Relaxed structures: Ag(001) on MoN(10−11) (δ-MoN structure)

The metal film is strained to fit the substrate, and the learned potential PET-MAD placed it. DFT then relaxed the substrate's upper half and the film's two nearest planes, with the rest of the film rigid.

The strained film alone (40 Ag atoms), relaxed in r2SCAN+rVV10:
40
Lattice="-2.0401 5.3475 0 -14.0164 -5.3475 0 0 0 29.1986" pbc="T T F"
Ag -12.33 -2.521 17.602
Ag -9.513 -1.445 17.558
Ag -6.729 -0.353 17.569
Ag -13.348 0.154 17.602
Ag -3.922 0.706 17.596
Ag -10.532 1.23 17.558
Ag -1.139 1.828 17.597
Ag -7.747 2.32 17.57
Ag -4.941 3.38 17.595
Ag -2.158 4.501 17.597
Ag -13.223 -4.371 19.544
Ag -10.41 -3.288 19.522
Ag -7.619 -2.239 19.522
Ag -14.244 -1.696 19.544
Ag -4.828 -1.156 19.529
Ag -11.43 -0.615 19.522
Ag -2.017 -0.093 19.542
Ag -8.639 0.434 19.523
Ag -5.848 1.517 19.53
Ag -3.038 2.581 19.543
Ag -12.336 -2.495 21.524
Ag -9.533 -1.426 21.524
Ag -6.729 -0.356 21.524
Ag -13.356 0.179 21.524
Ag -3.926 0.713 21.524
Ag -10.553 1.248 21.524
Ag -1.123 1.783 21.524
Ag -7.749 2.318 21.524
Ag -4.946 3.387 21.524
Ag -2.143 4.457 21.524
Ag -13.227 -4.367 23.562
Ag -10.424 -3.297 23.562
Ag -7.621 -2.228 23.562
Ag -14.248 -1.693 23.562
Ag -4.818 -1.158 23.562
Ag -11.444 -0.624 23.562
Ag -2.014 -0.089 23.562
Ag -8.641 0.446 23.562
Ag -5.838 1.515 23.562
Ag -3.034 2.585 23.562

The substrate's slab alone (48 Mo and 48 N atoms), relaxed in r2SCAN+rVV10:
96
Lattice="-2.0401 5.3475 0 -14.0164 -5.3475 0 0 0 29.1986" pbc="T T F"
N -11.019 -1.142 5.5
N -12.053 1.526 5.521
N -4.025 1.526 5.521
N -5.031 4.206 5.5
Mo -9.969 2.321 5.948
Mo -1.941 2.321 5.948
Mo -11.844 -2.978 5.959
N -13.986 -2.271 6.035
N -5.957 -2.271 6.035
Mo -8.965 -0.358 5.964
Mo -0.937 -0.358 5.964
Mo -12.859 -0.323 5.96
Mo -4.831 -0.323 5.96
N -14.994 0.403 6.04
N -6.966 0.403 6.04
Mo -5.856 2.369 5.959
N -8.989 -1.918 7.4
N -10.025 0.79 7.403
N -1.997 0.79 7.403
N -3.001 3.429 7.4
Mo -14.017 -3.837 7.502
Mo -15.05 -1.127 7.509
Mo -7.021 -1.127 7.509
Mo -8.029 1.51 7.502
Mo -10.037 -3.823 7.6
Mo -11.061 -1.164 7.582
Mo -4.049 1.525 7.6
Mo -5.073 4.184 7.582
N -11.995 -3.05 8.037
N -13.012 -0.368 8.037
N -4.983 -0.368 8.037
N -6.006 2.297 8.037
N -14.793 -2.587 9.15
N -8.805 2.761 9.15
N -13.87 -5.287 9.165
N -7.881 0.061 9.165
Mo -8.772 -1.941 9.602
Mo -13.848 0.828 9.644
Mo -5.819 0.828 9.644
Mo -9.876 0.952 9.602
Mo -1.848 0.952 9.602
Mo -2.784 3.406 9.602
Mo -12.786 -1.815 9.653
Mo -4.758 -1.815 9.653
N -10.764 -1.044 9.768
N -2.736 -1.044 9.768
N -9.87 -3.766 9.885
N -3.882 1.582 9.885
N -12.875 -3.374 11.139
N -13.938 -0.739 11.131
N -5.91 -0.739 11.131
N -6.887 1.973 11.139
Mo -13.946 -5.257 11.298
Mo -14.91 -2.703 11.314
Mo -10.913 -2.551 11.313
Mo -11.898 -0.024 11.308
Mo -3.87 -0.024 11.308
Mo -7.958 0.09 11.298
Mo -8.921 2.644 11.314
Mo -4.925 2.797 11.313
N -8.848 -1.857 11.769
N -9.934 0.804 11.78
N -1.906 0.804 11.78
N -2.86 3.491 11.769
N -11.736 -1.42 12.941
N -12.73 1.265 12.884
N -4.702 1.265 12.884
N -5.748 3.928 12.941
Mo -12.645 -3.34 13.353
Mo -9.701 -0.651 13.429
Mo -13.695 -0.595 13.351
Mo -5.667 -0.595 13.351
Mo -6.657 2.008 13.353
Mo -3.713 4.696 13.429
N -13.716 -5.228 13.52
N -14.711 -2.568 13.525
N -7.728 0.119 13.52
Mo -10.717 2.034 13.453
Mo -2.688 2.034 13.453
N -8.723 2.78 13.525
N -9.744 -2.186 14.897
N -10.759 0.476 14.902
N -2.731 0.476 14.902
N -3.756 3.161 14.897
Mo -11.885 -1.474 14.987
Mo -7.749 -1.439 14.967
Mo -12.907 1.189 14.987
Mo -8.776 1.247 14.981
Mo -4.879 1.189 14.987
Mo -0.748 1.247 14.981
Mo -5.897 3.874 14.987
Mo -1.761 3.908 14.967
N -12.699 -3.326 15.436
N -13.729 -0.646 15.433
N -5.7 -0.646 15.433
N -6.711 2.022 15.436

The strained film alone (40 Ag atoms), relaxed in r2SCAN+rVV10:
40
Lattice="-2.0401 5.3475 0 -14.0164 -5.3475 0 0 0 29.1986" pbc="T T F"
Ag -12.125 -2.923 17.75
Ag -9.321 -1.853 17.75
Ag -6.518 -0.784 17.75
Ag -13.145 -0.249 17.75
Ag -3.715 0.286 17.75
Ag -10.341 0.821 17.75
Ag -0.912 1.355 17.75
Ag -7.538 1.89 17.75
Ag -4.735 2.96 17.75
Ag -1.932 4.029 17.75
Ag -13.015 -4.794 19.706
Ag -10.212 -3.724 19.706
Ag -7.409 -2.655 19.706
Ag -14.036 -2.12 19.706
Ag -4.606 -1.585 19.706
Ag -11.232 -1.051 19.706
Ag -1.802 -0.516 19.706
Ag -8.429 0.019 19.706
Ag -5.626 1.088 19.706
Ag -2.822 2.158 19.706
Ag -12.121 -2.92 21.698
Ag -9.318 -1.85 21.698
Ag -6.515 -0.781 21.698
Ag -13.141 -0.246 21.698
Ag -3.711 0.289 21.698
Ag -10.338 0.824 21.698
Ag -0.908 1.358 21.698
Ag -7.535 1.893 21.698
Ag -4.731 2.963 21.698
Ag -1.928 4.032 21.698
Ag -13.013 -4.791 23.735
Ag -10.21 -3.722 23.735
Ag -7.406 -2.652 23.735
Ag -14.033 -2.117 23.735
Ag -4.603 -1.583 23.735
Ag -11.23 -1.048 23.735
Ag -1.8 -0.513 23.735
Ag -8.426 0.022 23.735
Ag -5.623 1.091 23.735
Ag -2.82 2.161 23.735
